Relaxed structures: I41/amd MoB(001) on Fm-3m HgF2(100)

8 cells of MoB(001) on 5 of HgF2(100), with [110] along [01-3]; the film is strained by −0.6% and −0.6% in the plane and +0.6% along its normal. The learned potential PET-MAD placed the film on the substrate, for up to three pairs of terminations. DFT then relaxed up to 6 Å on each side of the interface, with the rest of the substrate held and the rest of the film rigid, and the same atoms of each slab alone.

The strained slab of I41/amd MoB(001) alone (48 B and 48 Mo atoms), relaxed in r2SCAN+rVV10:
96
Lattice="3.9174 7.8347 0 -7.8347 3.9174 0 0 0 25.6" pbc="T T F"
B 0.922 1.924 7.187
B -2.995 3.883 7.187
B -0.057 4.863 7.187
B 2.881 5.842 7.187
B -3.975 6.821 7.187
B -1.037 7.801 7.187
B 1.901 8.78 7.187
B -2.016 10.739 7.187
Mo -1.037 2.904 7.615
Mo 1.901 3.883 7.615
Mo -4.954 4.863 7.615
Mo -2.016 5.842 7.615
Mo 0.922 6.821 7.615
Mo 3.86 7.801 7.615
Mo -2.995 8.78 7.615
Mo -0.057 9.759 7.615
Mo 0.922 1.925 9.463
Mo -2.995 3.883 9.463
Mo -0.057 4.863 9.463
Mo 2.881 5.842 9.463
Mo -3.975 6.821 9.463
Mo -1.037 7.801 9.463
Mo 1.901 8.78 9.463
Mo -2.016 10.739 9.463
B -1.037 2.904 10.158
B 1.901 3.883 10.158
B -4.954 4.862 10.158
B -2.016 5.842 10.158
B 0.922 6.821 10.158
B 3.86 7.801 10.158
B -2.995 8.78 10.158
B -0.057 9.759 10.158
B -0.547 1.435 11.189
B -4.465 3.393 11.189
B -1.526 4.373 11.189
B 1.412 5.352 11.189
B -5.444 6.332 11.189
B -2.506 7.311 11.189
B 0.432 8.29 11.189
B -3.485 10.249 11.189
Mo -2.506 2.414 11.905
Mo 0.432 3.393 11.905
Mo -6.423 4.373 11.905
Mo -3.485 5.352 11.905
Mo -0.547 6.331 11.905
Mo 2.391 7.311 11.905
Mo -4.464 8.29 11.905
Mo -1.526 9.27 11.905
Mo -0.547 1.435 13.695
Mo -4.465 3.394 13.695
Mo -1.527 4.373 13.695
Mo 1.411 5.352 13.695
Mo -5.444 6.332 13.695
Mo -2.506 7.311 13.695
Mo 0.432 8.29 13.695
Mo -3.485 10.249 13.695
B -2.505 2.413 14.4
B 0.433 3.392 14.4
B -6.423 4.372 14.4
B -3.485 5.351 14.4
B -0.547 6.33 14.4
B 2.392 7.31 14.4
B -4.464 8.289 14.4
B -1.526 9.268 14.4
B -1.036 2.902 15.47
B 1.902 3.881 15.47
B -4.953 4.861 15.47
B -2.015 5.84 15.47
B 0.923 6.819 15.47
B 3.861 7.799 15.47
B -2.994 8.778 15.47
B -0.056 9.757 15.47
Mo 0.922 1.923 16.11
Mo -2.995 3.882 16.11
Mo -0.057 4.861 16.11
Mo 2.881 5.841 16.11
Mo -3.975 6.82 16.11
Mo -1.037 7.799 16.11
Mo 1.901 8.779 16.11
Mo -2.016 10.737 16.11
Mo -1.033 2.906 18.018
Mo 1.905 3.885 18.018
Mo -4.95 4.865 18.018
Mo -2.012 5.844 18.018
Mo 0.926 6.823 18.018
Mo 3.864 7.803 18.018
Mo -2.991 8.782 18.018
Mo -0.053 9.762 18.018
B 0.927 1.927 18.35
B -2.99 3.886 18.35
B -0.052 4.865 18.35
B 2.886 5.844 18.35
B -3.97 6.824 18.35
B -1.032 7.803 18.35
B 1.906 8.782 18.35
B -2.011 10.741 18.35
